Relaxed crystal structures

AgNiFeF6 (P42nm), relaxed in r2SCAN+U:
{"group": "P4_2nm", "cell": {"a": 4.949, "c": 9.486}, "sites": [["Ag", "2a", 0, 0, 0], ["Ni", "2a", 0, 0, 0.3283], ["Fe", "2a", 0, 0, 0.6688], ["F", "4c", 0.3299, 0.3299, 0.0027], ["F", "4c", 0.2838, 0.2838, 0.3], ["F", "4c", 0.2753, 0.2753, 0.6918]]}

Cu2Ni2MnF10 (P21/c), relaxed in r2SCAN+U:
{"group": "P2_1/n", "cell": {"a": 4.662, "b": 4.671, "c": 15.969, "beta": 92.4}, "sites": [["Mn", "2a", 0, 0, 0], ["Ni", "4e", -0.0014, -0.0345, 0.2013], ["Cu", "4e", 0.0022, -0.0186, 0.3956], ["F", "4e", 0.3107, 0.3028, 0.0102], ["F", "4e", 0.3002, 0.2554, 0.207], ["F", "4e", 0.6904, 0.6626, 0.1997], ["F", "4e", 0.3055, 0.273, 0.3962], ["F", "4e", 0.7051, 0.6827, 0.3948]]}

Cu2Ni2PdF10 (P21/c), relaxed in r2SCAN+U:
{"group": "P2_1/n", "cell": {"a": 4.693, "b": 4.699, "c": 16.023, "beta": 92.44}, "sites": [["Pd", "2a", 0, 0, 0], ["Ni", "4e", -0.0004, -0.0347, 0.202], ["Cu", "4e", -0.0003, -0.0171, 0.3948], ["F", "4e", 0.3205, 0.3108, 0.0103], ["F", "4e", 0.2994, 0.2553, 0.207], ["F", "4e", 0.691, 0.6627, 0.2], ["F", "4e", 0.3034, 0.269, 0.3935], ["F", "4e", 0.7073, 0.684, 0.392]]}

Mg2Ni2MnF10 (P42/mnm), relaxed in r2SCAN+U:
{"group": "P4_2/mnm", "cell": {"a": 4.699, "c": 15.525}, "sites": [["Mn", "2a", 0, 0, 0], ["Ni", "4e", 0, 0, 0.2022], ["Mg", "4e", 0, 0, 0.3983], ["F", "4f", 0.3138, 0.3138, 0], ["F", "8j", 0.303, 0.303, 0.199], ["F", "8j", 0.2973, 0.2973, 0.3945]]}

Cu2Ni2MnF10 (P42/mnm), relaxed in HSE06:
{"group": "P4_2/mnm", "cell": {"a": 4.656, "c": 16.107}, "sites": [["Mn", "2a", 0, 0, 0], ["Ni", "4e", 0, 0, 0.2023], ["Cu", "4e", 0, 0, 0.3968], ["F", "4f", 0.307, 0.307, 0], ["F", "8j", 0.3007, 0.3007, 0.2035], ["F", "8j", 0.2927, 0.2927, 0.3949]]}
